Relaxed surfaces of CdBaO2 (P4/mmm)

Miller indices refer to the conventional cell with roughly a = 4.3 Å, c = 3.7 Å. A slab's termination, or an adsorbate's site, needn't be the most stable one. Unless it was free, the lattice is the bulk crystal's, which may come from another functional.

A (101) slab (12 Ba, 12 Cd and 24 O atoms), relaxed in r2SCAN with the first 18 atoms held:
48
Lattice="7.2121 0 0 1.8066 6.9821 0 0 0 32.5672" pbc="T T F"
O 0.455 0.352 13.489
O 4.965 3.844 13.489
O 4.965 1.052 14.886
Cd 3.613 2.797 14.886
Ba 7.219 2.797 14.886
O 2.262 4.543 14.886
Ba 4.517 6.288 14.886
Cd 8.123 6.288 14.886
O 2.262 1.751 16.284
O 6.771 5.242 16.284
Cd 0.911 0.705 17.681
Ba 4.517 0.705 17.681
O 6.771 2.45 17.681
Ba 1.814 4.196 17.681
Cd 5.42 4.196 17.681
O 4.069 5.942 17.681
O 4.069 3.15 19.078
O 8.578 6.641 19.078
O 1.439 1.114 8.364
Cd 8.996 6.965 9.186
Ba 3.484 0.109 9.316
Ba 0.979 3.345 9.316
O 5.869 2.019 9.49
Cd 4.541 3.516 9.46
O 3.425 5.176 9.49
O 7.61 5.892 10.306
O 3.079 2.384 10.82
Cd 6.343 4.91 12.024
Ba 5.396 1.426 12.111
O 7.707 3.277 12.128
Ba 2.732 4.867 12.111
O 5.103 6.64 12.128
Cd 1.78 1.378 12.152
O 3.93 0.353 20.44
O 1.326 3.716 20.44
Cd 7.253 5.615 20.415
Cd 2.691 2.083 20.544
Ba 6.301 2.126 20.456
Ba 3.637 5.568 20.456
O 5.954 4.609 21.747
O 1.423 1.102 22.262
O 5.608 1.817 23.078
Cd 4.492 3.478 23.108
O 3.164 4.974 23.078
Ba 8.055 3.648 23.251
Ba 5.55 6.884 23.251
Cd 0.037 0.029 23.381
O 7.594 5.879 24.203

A (101) slab (6 Ba, 6 Cd and 12 O atoms), relaxed in r2SCAN with the first 8 atoms held:
24
Lattice="4.415 0 0 0 5.7028 0 0 0 31.1699" pbc="T T F"
O 0 2.861 13.489
Cd 0 1.152 14.886
O 2.207 1.152 14.886
Ba 2.207 4.003 14.886
O 0 5.145 16.284
Ba 2.207 0.585 17.681
Cd 0 3.436 17.681
O 2.207 3.436 17.681
O 0 3.974 8.611
Ba 2.207 4.95 9.115
O 2.207 2.026 9.431
Cd 0 2.11 9.383
O 0 0.595 10.843
Cd 0 4.466 11.982
Ba 2.207 1.624 12.062
O 2.207 4.517 12.103
O 0 1.913 19.308
Ba 2.207 2.93 20.429
O 2.207 5.593 20.448
Cd 0 0.135 20.586
O 0 4.395 22.288
O 2.207 2.17 23.207
Ba 2.207 5.272 23.236
Cd 0 2.397 23.253

A (112) slab (7 Ba, 7 Cd and 14 O atoms), relaxed in r2SCAN with the first 10 atoms held:
28
Lattice="6.2437 0 0 0 7.2121 0 0 0 26.7375" pbc="T T F"
Ba 3.122 2.71 11.806
Cd 3.122 6.316 11.806
O 1.561 4.965 12.588
O 4.683 4.965 12.588
Ba 0 0.007 13.369
Cd 0 3.613 13.369
O 1.561 2.262 14.15
O 4.683 2.262 14.15
Cd 3.122 0.911 14.931
Ba 3.122 4.517 14.931
O 4.347 6.021 8.409
Ba 3.258 0.949 8.764
Cd 3.174 4.448 8.782
O 1.662 3.288 9.511
O 4.71 2.973 9.556
Cd 0.052 1.742 10.123
Ba 6.162 5.281 10.175
O 1.531 0.311 10.606
O 4.618 0.533 11.236
O 4.618 6.693 15.502
O 1.531 6.915 16.132
Ba 6.162 1.946 16.562
Cd 0.052 5.485 16.614
O 1.662 3.938 17.227
O 4.71 4.254 17.181
Cd 3.174 2.779 17.955
Ba 3.258 6.277 17.973
O 4.347 1.206 18.328

A (001) slab (8 Ba, 8 Cd and 16 O atoms), relaxed in r2SCAN with the first 10 atoms held:
32
Lattice="6.2437 0 0 0 6.2437 0 0 0 30.2386" pbc="T T F"
Ba 3.122 0 13.314
Ba 0 3.122 13.314
Cd 0 0 15.119
O 1.561 1.561 15.119
O 4.683 1.561 15.119
Cd 3.122 3.122 15.119
O 1.561 4.683 15.119
O 4.683 4.683 15.119
Ba 3.122 0 16.924
Ba 0 3.122 16.924
Cd 0 0 7.892
O 4.889 1.355 8.299
O 1.355 4.889 8.299
Ba 3.122 0 9.623
Ba 0 3.122 9.623
O 1.507 1.507 11.099
O 4.736 4.736 11.099
Cd 0 0 11.316
Cd 3.122 3.122 11.541
O 4.619 1.625 11.767
O 1.625 4.619 11.767
O 1.497 1.497 18.472
O 4.746 4.746 18.472
Cd 0 0 18.698
Cd 3.122 3.122 18.923
O 4.629 1.615 19.14
O 1.615 4.629 19.14
Ba 3.122 0 20.616
Ba 0 3.122 20.616
O 1.767 1.767 21.94
O 4.477 4.477 21.94
Cd 3.122 3.122 22.346

A (102) slab (14 Ba, 14 Cd and 28 O atoms), relaxed in r2SCAN with the first 20 atoms held:
56
Lattice="8.83 0 0 0 9.5393 0 0 0 27.4944" pbc="T T F"
Cd 0 2.732 12.077
O 2.207 2.732 12.077
Cd 4.415 2.732 12.077
O 6.622 2.732 12.077
O 0 0.688 12.912
O 4.415 0.688 12.912
Ba 2.207 5.458 12.912
Ba 6.622 5.458 12.912
Cd 0 8.184 13.747
O 2.207 8.184 13.747
Cd 4.415 8.184 13.747
O 6.622 8.184 13.747
Ba 2.207 1.371 14.583
Ba 6.622 1.371 14.583
O 0 6.141 14.583
O 4.415 6.141 14.583
Cd 0 4.098 15.418
O 2.207 4.098 15.418
Cd 4.415 4.098 15.418
O 6.622 4.098 15.418
Ba 2.174 8.408 8.038
O 8.787 3.404 8.424
O 2.475 1.355 8.654
Cd 8.672 1.391 8.695
Cd 4.484 1.227 8.774
O 6.419 1.566 9.065
O 0.199 9.036 9.507
Ba 2.069 3.944 9.555
Ba 6.753 4.069 9.663
O 2.031 6.592 9.714
O 4.161 8.705 9.707
Cd 8.787 6.785 10.17
Cd 4.427 6.736 10.31
O 6.71 6.765 10.511
Ba 6.619 9.415 11.115
O 4.343 4.818 11.185
Ba 2.2 0.09 11.342
O 0.047 4.785 11.374
O 4.462 2.045 16.121
Ba 6.615 6.74 16.152
O 8.758 2.011 16.309
Ba 2.204 6.954 16.38
O 2.295 0.064 16.983
Cd 0.012 0.094 17.184
Cd 4.372 0.044 17.325
O 6.446 0.237 17.78
Ba 2.338 2.76 17.832
O 8.576 7.664 17.788
Ba 6.484 2.885 17.939
O 4.614 7.333 17.988
O 2.004 5.263 18.429
Cd 0.069 5.602 18.72
Cd 4.257 5.439 18.799
O 6.89 5.475 18.84
O 4.372 3.426 19.07
Ba 6.589 7.961 19.456
